Relaxed point defects in Cu2CdSnTe2S2 (Fmm2)

Each is one defect in a periodic cell, named by the atoms that it adds and removes. Nearby atoms may have rearranged, and its site needn't be the most stable one. Unless it was free, the lattice is the bulk crystal's, which may come from another functional.

One S vacancy (Cd6Cu12S11Sn6Te12, charge -2), relaxed in r2SCAN+rVV10:
47
Lattice="-4.1552 8.3332 5.7905 -4.1552 8.3332 -5.7905 -8.3103 -8.3332 0" pbc="T T T"
S -10.403 -0.074 -4.772
S -10.48 4.097 -4.748
S -6.28 8.16 -4.688
Cd -8.278 4.137 -3.4
Sn -4.262 4.744 -3.264
Sn -8.368 8.28 -3.258
Sn -8.437 -0.064 -3.239
Sn -12.413 4.202 -3.181
Cd -4.148 8.136 -3.172
Te -12.464 6.464 -1.635
Te -8.111 -2.189 -1.486
Te -8.175 2.051 -1.45
Te -4.12 2.448 -1.455
Te -8.25 6.198 -1.476
Te -8.269 10.361 -1.477
Te -12.447 2.092 -1.44
Te -3.912 6.693 -0.688
Cu -10.154 -2.942 -0.339
Cu -10.288 2.612 -0.281
Cu -2.04 1.782 -0.052
Cu -14.562 6.212 -0.123
Cu -10.432 6.338 -0.048
Cu -10.406 10.321 -0.032
Cu -10.302 14.481 -0.047
Cu -6.1 2.102 0.141
Cu -6.235 10.402 0.136
Cu -6.084 -2.094 0.154
Cu -6.306 6.354 0.2
S -10.371 12.384 0.919
S -6.366 12.534 1.004
S -6.257 0.006 1.123
S -6.434 4.205 1.102
S -10.394 4.32 1.107
S -10.548 8.335 1.113
S -1.905 3.767 1.151
S -6.215 8.421 1.264
Sn -11.95 -0.127 2.019
Cd -8.907 0.19 2.069
Cd -4.183 4.103 2.443
Cd -12.635 4.013 2.472
Sn -8.395 4.27 2.619
Cd -8.379 8.651 2.56
Te -12.491 1.831 4.134
Te -4.126 6.303 4.099
Te -8.342 2.052 4.231
Te -8.262 6.416 4.318
Cu -10.475 2.002 5.695

One Te vacancy (Cd6Cu12S12Sn6Te11, charge -2), loosely relaxed in r2SCAN+rVV10:
47
Lattice="-4.1552 8.3332 5.7905 -4.1552 8.3332 -5.7905 -8.3103 -8.3332 0" pbc="T T T"
Cu -6.262 6.227 -5.695
S -10.272 0.051 -4.754
S -6.209 4.104 -4.736
S -10.517 4.172 -4.712
S -6.293 8.329 -4.666
Cd -8.381 4.149 -3.355
Sn -8.257 -0.038 -3.301
Cd -12.426 0.624 -3.282
Sn -4.303 4.361 -3.164
Sn -8.323 8.318 -3.23
Sn -12.418 3.602 -3.094
Te -12.574 6.081 -1.696
Te -4.023 6.623 -1.573
Te -8.237 -2.128 -1.521
Te -8.341 2.039 -1.474
Te -4.109 2.159 -1.53
Te -8.103 10.438 -1.472
Te -8.272 6.22 -1.445
Cu -10.507 6.078 -0.169
Cu -6.08 6.262 -0.092
Cu -10.302 10.369 -0.058
Cu -10.318 -2.201 -0.005
Cu -2.032 2.047 0.045
Cu -6.192 2.149 0.006
Cu -14.505 6.317 -0.006
Cu -14.388 10.494 -0.031
Cu -6.201 -2.057 0.077
Cu -10.282 1.855 0.217
S -11.062 3.872 0.445
Cu -6.48 10.441 0.517
S -10.467 8.206 0.936
S -6.047 4.239 1
S -10.177 -4.229 1.066
S -10.517 -0.156 1.07
S -6.15 0.044 1.065
S -6.121 8.328 1.075
S -6.484 12.598 1.12
Sn -8.462 4.331 2.121
Cd -12.54 4.113 2.397
Cd -4.011 4.207 2.431
Cd -8.318 0.029 2.522
Cd -8.37 8.311 2.482
Sn -4.163 8.315 2.607
Te -8.194 2.228 4.19
Te -12.396 2.093 4.337
Te -8.282 6.263 4.346
Te -4.174 6.241 4.377

One Cu vacancy (Cd6Cu11S12Sn6Te12, charge -1), relaxed in r2SCAN+rVV10:
47
Lattice="-4.1552 8.3332 5.7905 -4.1552 8.3332 -5.7905 -8.3103 -8.3332 0" pbc="T T T"
Cu -6.232 6.238 -5.783
S -6.156 4.135 -4.772
S -6.329 8.334 -4.764
Cd -12.403 0.024 -3.43
Cd -8.398 4.157 -3.438
Sn -8.362 -0.033 -3.276
Sn -12.448 4.217 -3.277
Sn -8.308 8.337 -3.251
Sn -4.182 4.176 -3.25
Te -8.284 -2.089 -1.495
Te -12.455 2.096 -1.537
Te -8.29 2.098 -1.526
Te -4.083 2.085 -1.486
Te -8.307 6.223 -1.514
Te -12.477 6.28 -1.489
Te -4.145 6.297 -1.505
Te -8.346 10.433 -1.485
Cu -1.947 2.065 -0.05
Cu -10.494 10.392 -0.054
Cu -10.377 -2.074 0.005
Cu -6.23 -1.987 0.043
Cu -10.384 2.076 0.001
Cu -6.199 2.115 -0.021
Cu -10.393 6.229 0.006
Cu -6.237 6.241 0.002
Cu -6.243 10.366 -0.023
Cu -14.54 6.127 0.055
S -10.289 -4.173 1.022
S -6.388 -4.055 0.989
S -10.294 4.15 1.05
S -6.342 4.171 1.036
S -14.418 8.192 0.992
S -10.507 8.314 1.036
S -6.13 8.307 1.036
S -10.504 0.001 1.055
S -6.153 0.061 1.055
S -6.324 12.407 1.069
Cd -4.152 4.162 2.401
Cd -8.329 8.366 2.397
Cd -8.321 0.095 2.484
Cd -12.474 4.087 2.502
Sn -12.48 0.034 2.591
Sn -8.312 4.149 2.571
Te -4.138 6.213 4.295
Te -8.305 6.305 4.283
Te -12.244 2.061 4.402
Te -8.479 2.13 4.378

One Cd vacancy (Cd5Cu12S12Sn6Te12, charge -2), loosely relaxed in r2SCAN+rVV10:
47
Lattice="-4.1552 8.3332 5.7905 -4.1552 8.3332 -5.7905 -8.3103 -8.3332 0" pbc="T T T"
Cu -10.371 2.041 -5.711
Cu -6.221 6.301 -5.684
S -10.273 -0.006 -4.701
S -10.49 4.151 -4.728
S -6.131 4.165 -4.728
S -6.336 8.338 -4.657
Sn -8.324 0.004 -3.305
Cd -8.315 4.178 -3.346
Sn -8.316 8.351 -3.292
Sn -12.472 4.045 -3.19
Sn -4.155 4.295 -3.186
Te -12.467 1.799 -1.722
Te -4.143 6.547 -1.702
Te -8.329 -2.083 -1.499
Te -8.318 2.083 -1.484
Te -4.131 2.136 -1.485
Te -12.47 6.216 -1.497
Te -8.287 6.272 -1.474
Te -8.274 10.441 -1.495
Cu -10.525 -2.114 -0.056
Cu -10.532 2.052 -0.074
Cu -6.094 6.264 -0.062
Cu -6.095 10.433 -0.059
Cu -6.253 -2.108 -0.001
Cu -6.229 2.086 0.009
Cu -10.393 6.23 0.005
Cu -10.365 10.426 0.002
Cu -2.097 2.04 0.09
Cu -14.518 6.282 0.083
S -10.28 -4.166 1.037
S -10.514 -0.02 1.048
S -6.194 -0.019 1.037
S -10.322 4.107 0.996
S -6.316 4.199 1.011
S -10.434 8.332 1.038
S -6.127 8.336 1.046
S -6.342 12.484 1.039
Cd -8.349 -0.027 2.444
Cd -12.484 4.157 2.421
Cd -4.148 4.203 2.42
Sn -8.324 4.184 2.511
Cd -8.292 8.384 2.451
Sn -4.165 8.343 2.569
Te -12.455 2.103 4.344
Te -8.302 2.088 4.29
Te -8.281 6.272 4.311
Te -4.136 6.261 4.342

One Sn vacancy (Cd6Cu12S12Sn5Te12, charge -4), loosely relaxed in r2SCAN+rVV10:
47
Lattice="-4.1552 8.3332 5.7905 -4.1552 8.3332 -5.7905 -8.3103 -8.3332 0" pbc="T T T"
S -6.153 4.139 -4.771
S -10.5 4.153 -4.751
S -6.376 8.334 -4.755
Cd -8.322 4.2 -3.389
Cd -4.174 8.335 -3.395
Sn -4.162 4.201 -3.256
Sn -8.327 -0.025 -3.233
Sn -12.496 4.157 -3.247
Sn -8.351 8.395 -3.244
Te -8.293 -2.22 -1.595
Te -8.265 10.556 -1.552
Te -12.469 2.077 -1.47
Te -8.291 2.127 -1.511
Te -4.122 2.106 -1.48
Te -12.454 6.258 -1.46
Te -8.252 6.269 -1.511
Te -4.126 6.279 -1.445
Cu -14.671 6.226 -0.061
Cu -6.339 -6.262 -0.039
Cu -6.269 -2.099 -0.013
Cu -10.301 -2.026 0.048
Cu -6.21 2.119 0.013
Cu -1.949 2.11 -0.038
Cu -10.343 6.224 0.015
Cu -10.347 10.388 -0.033
Cu -10.28 14.59 -0.044
Cu -10.38 1.971 0.054
Cu -6.221 6.355 0.134
Cu -6.268 10.34 0.099
S -10.319 -4.153 1.046
S -6.174 -0.011 1.015
S -10.282 4.113 1.024
S -14.443 8.309 1.02
S -6.331 12.483 1.041
S -10.501 -0.028 1.077
S -6.337 4.2 1.061
S -10.472 8.323 1.055
S -6.094 8.356 1.157
Cd -8.432 -0.013 2.351
Cd -8.214 8.361 2.359
Cd -12.481 3.848 2.493
Cd -4.157 4.493 2.543
Sn -8.327 4.172 2.558
Te -12.451 1.776 4.188
Te -4.171 6.605 4.195
Te -8.316 2.069 4.307
Te -8.298 6.276 4.314

One Sn vacancy (Cd6Cu12S12Sn5Te12, charge -2), loosely relaxed in r2SCAN+rVV10:
47
Lattice="-4.1552 8.3332 5.7905 -4.1552 8.3332 -5.7905 -8.3103 -8.3332 0" pbc="T T T"
S -10.517 4.117 -4.759
S -6.132 4.214 -4.774
S -10.28 -0.038 -4.709
S -6.393 8.359 -4.684
Cd -8.329 4.212 -3.388
Cd -4.181 8.348 -3.324
Sn -8.288 -0.094 -3.244
Sn -12.485 4.145 -3.218
Sn -4.172 4.223 -3.213
Sn -8.392 8.443 -3.22
Te -8.277 -2.325 -1.609
Te -8.264 10.669 -1.56
Te -8.267 2.072 -1.546
Te -4.116 2.097 -1.498
Te -12.467 6.264 -1.48
Te -8.284 6.298 -1.5
Te -12.448 2.08 -1.43
Te -4.12 6.29 -1.411
Cu -14.682 6.22 -0.062
Cu -6.264 -2.114 -0.005
Cu -10.267 -2.039 0.032
Cu -10.32 1.942 0.042
Cu -6.204 2.11 0.002
Cu -1.947 2.08 -0.043
Cu -10.373 6.19 0.024
Cu -10.34 10.449 -0.029
Cu -6.235 6.365 0.129
Cu -6.281 10.369 0.093
S -10.283 -4.181 1.027
S -6.167 -0.011 1.003
S -10.275 4.068 1.029
S -6.348 4.209 1.046
S -10.488 8.334 1.012
S -6.355 12.506 1.036
S -10.491 -0.059 1.075
S -6.132 8.374 1.132
Cd -8.41 -0.008 2.338
Cd -8.257 8.363 2.335
Cd -12.471 3.728 2.414
Cd -4.148 4.615 2.435
Sn -8.318 4.175 2.569
Te -12.447 1.565 4.231
Te -4.184 6.811 4.234
Te -8.307 2.063 4.305
Te -8.306 6.294 4.303
Cu -10.486 2.037 5.76
Cu -6.157 6.294 5.769

One Sn vacancy (Cd6Cu12S12Sn5Te12, charge -3, atomic moments summing to 0.7 μB), loosely relaxed in r2SCAN+rVV10:
47
Lattice="-4.1552 8.3332 5.7905 -4.1552 8.3332 -5.7905 -8.3103 -8.3332 0" pbc="T T T"
S -10.512 4.129 -4.754
S -6.138 4.183 -4.769
S -10.279 -0.022 -4.732
S -6.383 8.345 -4.717
Cd -8.326 4.2 -3.386
Cd -4.176 8.344 -3.352
Sn -8.3 -0.066 -3.238
Sn -12.49 4.157 -3.23
Sn -4.166 4.216 -3.226
Sn -8.371 8.432 -3.234
Te -8.281 -2.273 -1.616
Te -8.264 10.615 -1.566
Te -8.285 2.081 -1.535
Te -4.118 2.1 -1.485
Te -12.459 6.271 -1.472
Te -8.262 6.289 -1.51
Te -12.469 2.07 -1.441
Te -4.119 6.295 -1.421
Cu -6.269 -2.112 -0.011
Cu -10.271 -2.026 0.032
Cu -10.357 1.952 0.049
Cu -6.211 2.11 0
Cu -1.957 2.101 -0.021
Cu -14.666 6.221 -0.045
Cu -10.355 6.211 0.009
Cu -10.338 10.433 -0.035
Cu -6.227 6.359 0.134
Cu -6.29 10.355 0.106
S -10.297 -4.16 1.037
S -6.167 -0.014 1.007
S -10.273 4.094 1.018
S -10.482 8.335 1.028
S -6.346 12.498 1.041
S -10.497 -0.045 1.08
S -6.345 4.199 1.05
S -6.112 8.363 1.151
Cd -8.417 -0.007 2.343
Cd -8.238 8.367 2.344
Cd -12.467 3.766 2.445
Cd -4.158 4.562 2.477
Sn -8.322 4.17 2.563
Te -12.474 1.663 4.207
Te -4.162 6.684 4.221
Te -8.312 2.057 4.312
Te -8.302 6.297 4.311
Cu -10.507 2.052 5.742
Cu -6.138 6.269 5.754

One interstitial S atom (Cd6Cu12S13Sn6Te12, charge -2), loosely relaxed in r2SCAN+rVV10:
49
Lattice="-4.1552 8.3332 5.7905 -4.1552 8.3332 -5.7905 -8.3103 -8.3332 0" pbc="T T T"
Cu -6.296 6.274 -5.745
S -10.381 3.376 -4.792
S -6.185 4.156 -4.745
S -6.242 8.376 -4.719
S -10.352 -0.192 -4.584
Cd -8.407 4.096 -3.388
Sn -8.325 8.456 -3.321
Sn -8.28 -0.012 -3.182
Cd -12.481 0.167 -3.224
Sn -4.219 4.218 -3.224
Sn -12.26 4.409 -3.23
Te -8.354 -2.211 -1.582
Te -8.404 6.286 -1.6
Te -4.183 6.325 -1.462
Te -8.205 10.468 -1.457
Te -8.158 2.1 -1.392
Te -12.385 2.241 -1.424
Te -4.038 2.2 -1.441
Te -12.659 6.27 -1.128
Cu -6.309 -3.039 -0.226
Cu -14.422 9.855 -0.242
Cu -6.368 6.478 -0.129
Cu -10.409 -2.132 0.037
Cu -10.295 2.072 0.028
Cu -1.921 2.115 0.031
Cu -10.412 6.286 0.04
Cu -10.33 10.418 0.021
Cu -6.151 10.389 0.038
Cu -6.029 2.687 0.066
Cu -14.735 6.128 0.221
S -10.556 -0.029 1.031
S -5.93 0.661 0.975
S -10.169 4.177 1.036
S -10.182 -4.166 1.107
S -10.441 8.367 1.099
S -6.244 8.39 1.102
S -6.433 12.404 1.09
S -6.296 4.575 1.151
S -6.92 -2.026 1.643
Cd -12.449 4.173 2.238
Cd -8.337 -0.133 2.371
Cd -4.069 4.173 2.424
Sn -4.22 8.301 2.532
Sn -8.267 4.206 2.633
Cd -8.374 8.375 2.59
Te -8.163 1.951 4.193
Te -12.365 2.098 4.207
Te -4.215 6.242 4.339
Te -8.437 6.266 4.449

One interstitial Te atom (Cd6Cu12S12Sn6Te13, charge -2), loosely relaxed in r2SCAN+rVV10:
49
Lattice="-4.1552 8.3332 5.7905 -4.1552 8.3332 -5.7905 -8.3103 -8.3332 0" pbc="T T T"
Cu -6.215 6.275 -5.782
S -5.946 8.309 -4.732
S -10.212 -0.183 -4.643
S -9.99 3.529 -4.632
Sn -12.522 4.283 -3.737
Sn -4.08 4.216 -3.357
Cd -12.245 0.177 -3.16
Cd -8.077 4.068 -3.198
Sn -7.902 8.358 -3.219
Sn -8.296 -0.198 -3.066
Te -4.086 2.169 -1.561
Te -12.514 2.345 -1.552
Te -12.555 6.298 -1.568
Te -4.301 6.275 -1.554
Te -8.349 6.228 -1.468
Te -8.35 10.316 -1.352
Te -8.399 -2.335 -1.31
Te -8.213 1.948 -1.262
Cu -14.322 10.034 -0.104
Cu -10.615 -2.314 0.031
Cu -1.986 2.024 0.007
Cu -10.486 2.186 -0.037
Cu -14.569 6.212 0.023
Cu -10.543 6.203 -0.021
Cu -6.35 6.409 0.03
Cu -6.199 10.415 0.005
Cu -6.295 -2.844 0.141
Cu -6.11 2.539 0.125
Cu -10.477 10.318 0.113
S -5.152 0.568 0.614
S -10.998 -0.123 0.812
S -6.26 12.509 0.947
S -2.505 3.988 1.047
S -10.252 12.44 0.981
S -10.336 4.196 1.093
S -10.565 8.257 1.114
S -6.331 8.391 1.12
S -6.542 4.435 1.185
Cd -8.775 0.705 1.571
Te -6.726 -1.045 1.956
Cd -12.517 4.115 2.431
Cd -4.449 3.996 2.545
Cd -8.464 8.315 2.539
Sn -4.359 8.31 2.603
Sn -8.463 4.238 2.76
Te -8.226 1.87 4.068
Te -4.173 6.174 4.291
Te -12.333 2.055 4.359
Te -8.44 6.318 4.538

One interstitial Te atom (Cd6Cu12S12Sn6Te13, charge -1, atomic moments summing to 0.7 μB), loosely relaxed in r2SCAN+rVV10:
49
Lattice="-4.1552 8.3332 5.7905 -4.1552 8.3332 -5.7905 -8.3103 -8.3332 0" pbc="T T T"
Cu -6.273 6.235 -5.766
S -10.334 3.6 -4.669
S -5.921 8.294 -4.746
S -10.209 -0.193 -4.645
Cd -8.284 4.067 -3.265
Sn -12.474 4.222 -3.306
Sn -4.16 4.203 -3.345
Cd -12.235 0.083 -3.161
Sn -7.878 8.359 -3.237
Sn -8.253 -0.116 -3.105
Te -8.471 -2.315 -1.497
Te -4.027 2.19 -1.515
Te -8.398 6.231 -1.509
Te -4.328 6.236 -1.505
Te -12.585 6.434 -1.476
Te -8.306 10.381 -1.453
Te -12.495 2.17 -1.394
Te -8.171 2.003 -1.287
Cu -1.89 1.973 -0.052
Cu -14.41 10.036 -0.07
Cu -6.48 -2.789 0.013
Cu -10.584 -2.283 0.004
Cu -10.382 2.167 0.009
Cu -14.637 6.191 0.023
Cu -10.536 6.231 0.016
Cu -6.414 6.367 0.01
Cu -6.058 2.555 0.089
Cu -10.393 10.329 0.059
Cu -6.269 10.377 0.065
S -5.18 0.541 0.631
S -10.969 -0.147 0.824
S -2.096 4.009 0.995
S -10.359 12.414 1.013
S -6.336 12.491 0.952
S -10.237 4.207 1.075
S -10.5 8.29 1.102
S -6.388 8.348 1.116
S -6.39 4.429 1.209
Cd -8.837 0.72 1.749
Te -6.784 -1.036 1.878
Cd -12.483 4.099 2.288
Cd -4.162 4.076 2.425
Cd -8.466 8.32 2.614
Sn -4.395 8.266 2.558
Sn -8.355 4.254 2.755
Te -8.239 1.923 4.188
Te -12.311 2.053 4.225
Te -4.227 6.17 4.288
Te -8.497 6.304 4.564

One interstitial Te atom (Cd6Cu12S12Sn6Te13, charge -3, atomic moments summing to 0.7 μB), loosely relaxed in r2SCAN+rVV10:
49
Lattice="-4.1552 8.3332 5.7905 -4.1552 8.3332 -5.7905 -8.3103 -8.3332 0" pbc="T T T"
S -5.964 8.295 -4.701
S -9.987 3.459 -4.527
Sn -12.502 4.264 -3.73
Sn -4.073 4.239 -3.38
Sn -8.259 -0.543 -3.23
Cd -12.21 0.179 -3.189
Sn -7.962 8.319 -3.233
Cd -8.015 3.917 -3.114
Te -4.113 2.21 -1.56
Te -12.54 6.29 -1.59
Te -12.508 2.319 -1.534
Te -8.274 6.156 -1.481
Te -4.196 6.285 -1.548
Te -8.317 10.282 -1.362
Te -8.248 1.742 -1.309
Te -8.374 -2.514 -0.955
Cu -10.45 2.283 -0.069
Cu -10.481 6.248 -0.069
Cu -2.081 -2.039 0.005
Cu -2.008 2.001 0.027
Cu -14.596 6.235 -0.029
Cu -6.263 6.43 -0.001
Cu -10.486 10.406 0.015
Cu -6.182 10.42 0.034
Cu -6.221 2.562 0.054
Cu -10.65 -2.335 0.2
Cu -6.171 -2.872 0.328
S -5.161 0.629 0.585
S -10.975 -0.137 0.874
S -14.551 4.206 0.935
S -14.445 8.21 1.019
S -10.454 8.337 0.955
S -10.267 12.472 0.977
S -2.497 3.92 1.14
S -10.384 4.257 1.102
S -6.321 8.387 1.13
S -6.546 4.458 1.167
Cd -8.723 0.802 1.5
Te -6.7 -0.976 2.021
Cd -4.506 3.925 2.541
Cd -12.551 4.287 2.51
Cd -8.501 8.378 2.507
Sn -4.357 8.28 2.618
Sn -8.486 4.321 2.731
Te -8.275 1.95 4.05
Te -12.428 2.077 4.29
Te -4.213 6.127 4.265
Te -8.476 6.375 4.546
Cu -10.278 1.78 5.596

One interstitial Cu atom (Cd6Cu13S12Sn6Te12, charge +1), loosely relaxed in r2SCAN+rVV10:
49
Lattice="-4.1552 8.3332 5.7905 -4.1552 8.3332 -5.7905 -8.3103 -8.3332 0" pbc="T T T"
Cu -10.361 2.14 -5.693
Cu -6.213 6.226 -5.749
S -6.369 8.318 -4.756
S -10.522 4.185 -4.736
S -10.329 -0.036 -4.583
Cd -8.317 4.168 -3.393
Cd -4.291 8.351 -3.279
Sn -8.244 0.003 -3.177
Sn -12.512 4.183 -3.237
Sn -4.192 4.157 -3.223
Sn -8.359 8.343 -3.249
Te -8.288 -2.12 -1.485
Te -12.457 2.12 -1.464
Te -8.266 2.126 -1.478
Te -4.123 2.064 -1.491
Te -8.334 6.236 -1.517
Te -4.159 6.243 -1.474
Te -12.466 6.316 -1.486
Te -8.34 10.483 -1.526
Cu -10.377 -2.098 -0.006
Cu -6.21 -2.075 0.002
Cu -2.054 2.05 0.015
Cu -10.358 2.072 -0.004
Cu -6.194 2.1 0.033
Cu -10.389 6.246 0.023
Cu -6.268 6.209 -0.018
Cu -10.393 10.396 0.014
Cu -6.277 10.404 -0.045
Cu -14.535 6.142 0.071
S -6.233 8.308 0.935
S -10.285 -4.193 0.998
S -10.545 -0.012 0.978
S -6.168 -0.002 1.021
S -10.29 4.153 1.013
S -10.499 8.324 1.026
S -10.291 12.47 1.022
S -6.357 4.171 1.05
S -6.362 12.446 1.062
Cd -8.371 0.027 2.354
Cd -12.455 4.182 2.385
Cd -4.144 4.186 2.359
Cd -8.332 8.336 2.417
Sn -4.267 8.336 2.421
Sn -8.337 4.191 2.55
Te -12.446 2.068 4.271
Te -8.314 2.057 4.303
Te -8.273 6.282 4.313
Te -4.16 6.267 4.264
Cu -10.708 -0.015 4.71

One interstitial Cd atom (Cd7Cu12S12Sn6Te12, charge +2), relaxed in r2SCAN+rVV10:
49
Lattice="-4.1552 8.3332 5.7905 -4.1552 8.3332 -5.7905 -8.3103 -8.3332 0" pbc="T T T"
Cu -10.341 2.107 -5.721
Cu -6.2 6.232 -5.7
S -10.51 4.155 -4.764
S -6.121 4.143 -4.727
S -6.319 8.322 -4.74
S -10.317 -0.026 -4.592
Cd -8.325 4.137 -3.388
Sn -12.513 4.107 -3.274
Cd -4.256 8.346 -3.258
Sn -4.145 4.192 -3.223
Sn -8.291 8.353 -3.236
Sn -8.279 0.004 -3.14
Te -4.103 2.07 -1.518
Te -8.362 6.225 -1.541
Te -12.335 6.265 -1.538
Te -8.346 10.491 -1.534
Te -8.299 -2.118 -1.442
Te -12.423 2.102 -1.434
Te -8.295 2.119 -1.445
Te -4.111 6.261 -1.434
Cu -6.168 -2.131 -0.052
Cu -6.282 6.19 -0.094
Cu -6.27 10.445 -0.077
Cu -6.182 2.109 -0.025
Cu -2.072 2.052 0.034
Cu -10.361 -2.04 0.092
Cu -10.356 1.997 0.083
Cu -14.488 6.222 0.056
Cu -10.34 6.234 0.102
Cu -10.316 10.386 0.117
S -6.343 8.304 0.835
S -6.003 -0.019 0.903
S -10.296 -4.192 0.998
S -10.305 4.125 1.027
S -6.358 4.168 1.004
S -10.544 8.308 1.048
S -6.343 12.493 1.015
S -10.567 -0.013 1.176
Cd -8.064 0.032 2.27
Cd -4.168 4.182 2.34
Cd -12.475 4.23 2.391
Cd -8.386 8.332 2.419
Sn -4.499 8.349 2.412
Sn -8.329 4.214 2.507
Cd -10.308 0.008 4.194
Te -12.489 2.104 4.259
Te -8.181 2.098 4.294
Te -8.219 6.265 4.295
Te -4.188 6.259 4.26

One interstitial Cd atom (Cd7Cu12S12Sn6Te12, charge +1, atomic moments summing to 0.7 μB), relaxed in r2SCAN+rVV10:
49
Lattice="-4.1552 8.3332 5.7905 -4.1552 8.3332 -5.7905 -8.3103 -8.3332 0" pbc="T T T"
Cu -6.183 6.255 -5.664
S -10.534 4.091 -4.765
S -10.355 -0.035 -4.657
S -6.077 4.161 -4.71
S -6.236 8.33 -4.691
Cd -8.322 4.11 -3.446
Sn -8.353 -0.016 -3.17
Sn -12.486 4.092 -3.214
Sn -4.11 4.238 -3.187
Cd -4.173 8.344 -3.195
Sn -8.214 8.36 -3.21
Te -8.396 6.181 -1.595
Te -8.368 10.535 -1.567
Te -8.276 -2.136 -1.481
Te -8.258 2.116 -1.485
Te -4.074 2.117 -1.469
Te -12.354 6.265 -1.5
Te -12.413 2.088 -1.337
Te -4.108 6.28 -1.323
Cu -14.58 6.243 -0.066
Cu -6.347 6.226 -0.079
Cu -6.191 -2.179 -0.013
Cu -6.169 2.125 -0.006
Cu -6.311 10.459 -0.049
Cu -10.28 -2.041 0.131
Cu -10.274 1.999 0.111
Cu -2.033 2.06 0.096
Cu -10.342 6.235 0.114
Cu -10.322 10.405 0.123
S -6.708 8.324 0.799
S -5.873 -0.026 0.884
S -10.26 -4.187 1.049
S -10.27 4.131 1.045
S -6.375 4.178 1.013
S -6.343 12.533 1.012
S -10.595 8.317 1.051
S -10.235 -0.011 1.215
Sn -4.588 8.347 2.123
Cd -7.868 0.023 2.314
Cd -4.167 4.242 2.339
Cd -12.465 4.166 2.399
Sn -8.312 4.199 2.545
Cd -8.533 8.34 2.543
Cd -10.398 -0.001 3.934
Te -12.547 2.039 4.204
Te -4.262 6.317 4.199
Te -8.2 2.08 4.326
Te -8.232 6.242 4.353
Cu -10.416 2.037 5.77

One interstitial Sn atom (Cd6Cu12S12Sn7Te12, charge +2), loosely relaxed in r2SCAN+rVV10:
49
Lattice="-4.1552 8.3332 5.7905 -4.1552 8.3332 -5.7905 -8.3103 -8.3332 0" pbc="T T T"
Cu -6.207 6.197 -5.74
S -6.106 8.325 -4.827
S -10.529 3.62 -4.696
S -6.077 4.125 -4.713
Cd -12.302 0.004 -3.371
Cd -8.269 3.973 -3.391
Sn -12.602 3.956 -3.287
Sn -8.241 -0.07 -3.194
Sn -4.108 4.202 -3.207
Sn -7.905 8.638 -3.196
Te -8.405 6.296 -1.762
Te -12.513 6.181 -1.58
Te -8.435 -2.204 -1.476
Te -4.104 2.111 -1.486
Te -4.247 6.305 -1.482
Te -12.466 2.01 -1.412
Te -8.276 2.023 -1.415
Te -8.191 10.599 -1.361
Cu -6.336 -2.991 -0.351
Cu -14.397 10.07 -0.222
Cu -1.979 2.032 -0.089
Cu -6.171 2.531 -0.106
Cu -10.414 6.219 -0.063
Cu -6.378 6.423 -0.074
Cu -10.382 2.032 0.05
Cu -14.63 6.192 0.006
Cu -10.519 -2.161 0.062
Cu -6.181 10.494 0.122
Cu -10.224 10.36 0.173
S -10.277 4.155 0.949
S -10.72 -0.048 1.006
S -2.061 4.069 0.97
S -6.426 4.455 1.04
S -14.33 8.179 1.038
S -10.504 8.255 0.992
S -6.377 8.402 1.026
S -6.298 12.547 1.09
S -5.864 0.858 1.442
Sn -6.452 -1.523 1.769
Cd -12.405 4.126 2.359
Cd -4.241 4.152 2.353
Cd -8.473 8.345 2.508
Sn -4.43 8.271 2.497
Sn -8.372 4.285 2.55
Cd -9.246 0.189 2.97
Te -12.371 2.036 4.204
Te -8.069 2.203 4.338
Te -4.194 6.206 4.257
Te -8.366 6.313 4.467

Te in place of one Cu atom (Cd6Cu11S12Sn6Te13, charge +3), loosely relaxed in r2SCAN+rVV10:
48
Lattice="-4.1552 8.3332 5.7905 -4.1552 8.3332 -5.7905 -8.3103 -8.3332 0" pbc="T T T"
Cu -6.206 6.208 -5.722
Te -10.295 2.082 -5.636
S -6.08 4.142 -4.698
S -6.451 8.284 -4.722
Cd -4.223 8.221 -3.451
Cd -8.304 4.255 -3.379
Sn -12.504 4.232 -3.262
Sn -8.325 -0.031 -3.237
Sn -4.103 4.169 -3.216
Sn -8.423 8.328 -3.222
Te -12.463 2.028 -1.64
Te -8.347 2.136 -1.559
Te -8.316 -2.101 -1.493
Te -4.11 2.051 -1.489
Te -12.4 6.277 -1.486
Te -8.28 6.263 -1.456
Te -4.115 6.269 -1.483
Te -8.275 10.458 -1.497
Cu -6.224 -1.73 -0.133
Cu -10.449 2.071 -0.069
Cu -6.267 2.194 -0.093
Cu -14.507 5.896 -0.127
Cu -10.373 -2.035 0.023
Cu -10.34 6.203 0.028
Cu -6.191 6.25 0.002
Cu -6.18 10.294 -0.029
Cu -10.182 10.356 0.215
Cu -2.255 2.099 0.276
S -6.339 -3.69 1.019
S -10.505 0.045 1.023
S -6.209 0.192 1.027
S -10.344 4.095 0.995
S -6.391 4.198 0.998
S -14.446 7.866 0.988
S -6.106 8.274 1.029
S -10.341 -4.106 1.065
S -10.484 8.26 1.077
S -6.309 12.312 1.051
Cd -8.378 -0.043 2.388
Cd -12.458 4.21 2.398
Cd -4.25 4.201 2.395
Cd -8.282 8.312 2.4
Sn -8.375 4.256 2.489
Sn -4.156 8.288 2.542
Te -12.825 2.108 4.331
Te -7.913 2.094 4.28
Te -4.165 6.222 4.318
Te -8.247 6.284 4.316
